Relaxed crystal structures

Nb2Mo2AlC3 (P63/mmc), relaxed in r2SCAN:
{"group": "P6_3/mmc", "cell": {"a": 3.12, "c": 23.67}, "sites": [["Nb", "4f", "1/3", "2/3", 0.0571], ["Mo", "4e", 0, 0, 0.1565], ["Al", "2c", "1/3", "2/3", 0.25], ["C", "2a", 0, 0, 0], ["C", "4f", "1/3", "2/3", 0.6122]]}

Nb2Mo2AlC3 (P63mc), relaxed in r2SCAN:
{"group": "P6_3mc", "cell": {"a": 3.102, "c": 24.095}, "sites": [["C", "2b", "1/3", "2/3", 0.5], ["Nb", "2a", 0, 0, 0.0562], ["C", "2b", "1/3", "2/3", 0.1109], ["Mo", "2b", "1/3", "2/3", 0.6543], ["Al", "2a", 0, 0, 0.2498], ["Mo", "2b", "1/3", "2/3", 0.3452], ["C", "2a", 0, 0, 0.3896], ["Nb", "2b", "1/3", "2/3", 0.9439]]}

Nb2Mo2AlC3 (P3m1), no spin, relaxed in r2SCAN:
{"group": "P3m1", "cell": {"a": 6.22, "c": 23.767}, "sites": [["C", "1a", 0, 0, 0], ["C", "3d", 0.5001, 0.4999, -0.0022], ["Nb", "1c", "2/3", "1/3", 0.0537], ["Nb", "3d", 0.1688, 0.8312, 0.0548], ["C", "1b", "1/3", "2/3", 0.2006], ["C", "3d", 0.8324, 0.1676, 0.11], ["Mo", "1a", 0, 0, 0.1549], ["Mo", "3d", 0.5002, 0.4998, 0.1552], ["Al", "1c", "2/3", "1/3", 0.2473], ["Al", "3d", 0.1699, 0.8301, 0.2491], ["Mo", "1a", 0, 0, 0.3427], ["Mo", "3d", 0.5018, 0.4982, 0.3425], ["C", "1b", "1/3", "2/3", 0.3857], ["C", "3d", 0.8338, 0.1662, 0.387], ["Nb", "1c", "2/3", "1/3", 0.442], ["Nb", "3d", 0.167, 0.833, 0.4418], ["C", "1a", 0, 0, 0.4987], ["C", "3d", 0.5, 0.5, 0.4988], ["Nb", "1b", "1/3", "2/3", 0.5558], ["Nb", "3d", 0.8331, 0.1669, 0.5557], ["C", "1c", "2/3", "1/3", 0.6108], ["C", "3d", 0.1665, 0.8335, 0.6107], ["Mo", "1a", 0, 0, 0.655], ["Mo", "3d", 0.5001, 0.4999, 0.655], ["Al", "1b", "1/3", "2/3", 0.7486], ["Al", "3d", 0.8337, 0.1663, 0.7485], ["Mo", "1a", 0, 0, 0.8422], ["Mo", "3d", 0.499, 0.501, 0.8411], ["C", "1c", "2/3", "1/3", 0.8864], ["C", "3d", 0.1666, 0.8334, 0.8869], ["Nb", "1b", "1/3", "2/3", 0.942], ["Nb", "3d", 0.8329, 0.1671, 0.9425]]}

Nb8Mo8Al4C12O (P63/mmc), no spin, relaxed in r2SCAN:
{"group": "P6_3/mmc", "cell": {"a": 6.249, "c": 23.829}, "sites": [["C", "2a", 0, 0, 0], ["C", "6g", 0.5, 0, 0], ["Nb", "4f", "1/3", "2/3", 0.5573], ["Nb", "12k", 0.1669, 0.3338, 0.0566], ["C", "4f", "1/3", "2/3", 0.1114], ["C", "12k", 0.8344, 0.6688, 0.1116], ["Mo", "4e", 0, 0, 0.1546], ["Mo", "12k", 0.4997, -0.0006, 0.1554], ["Al", "2d", "1/3", "2/3", 0.75], ["Al", "6h", 0.1782, 0.3564, 0.25], ["O", "2b", 0, 0, 0.25]]}

Nb4AlC3 (P63/mmc), no spin, relaxed in r2SCAN:
{"group": "P6_3/mmc", "cell": {"a": 3.142, "c": 24.278}, "sites": [["Nb", "4f", "1/3", "2/3", 0.0551], ["Nb", "4e", 0, 0, 0.157], ["Al", "2c", "1/3", "2/3", 0.25], ["C", "2a", 0, 0, 0], ["C", "4f", "1/3", "2/3", 0.6083]]}

Nb16Al4C12O (P63/mmc), no spin, relaxed in r2SCAN:
{"group": "P6_3/mmc", "cell": {"a": 6.3, "c": 24.304}, "sites": [["C", "2a", 0, 0, 0], ["C", "6g", 0.5, 0, 0], ["Nb", "4f", "1/3", "2/3", 0.5553], ["Nb", "12k", 0.1671, 0.3342, 0.0549], ["C", "4f", "1/3", "2/3", 0.108], ["C", "12k", 0.8346, 0.6692, 0.108], ["Nb", "4e", 0, 0, 0.1564], ["Nb", "12k", 0.4999, -0.0002, 0.1566], ["Al", "2d", "1/3", "2/3", 0.75], ["Al", "6h", 0.1757, 0.3514, 0.25], ["O", "2b", 0, 0, 0.25]]}

Nb2Mo2AlC3 (P63/mmc), relaxed in LDA:
{"group": "P6_3/mmc", "cell": {"a": 3.085, "c": 23.378}, "sites": [["Nb", "4f", "1/3", "2/3", 0.057], ["Mo", "4e", 0, 0, 0.1568], ["Al", "2c", "1/3", "2/3", 0.25], ["C", "2a", 0, 0, 0], ["C", "4f", "1/3", "2/3", 0.6123]]}
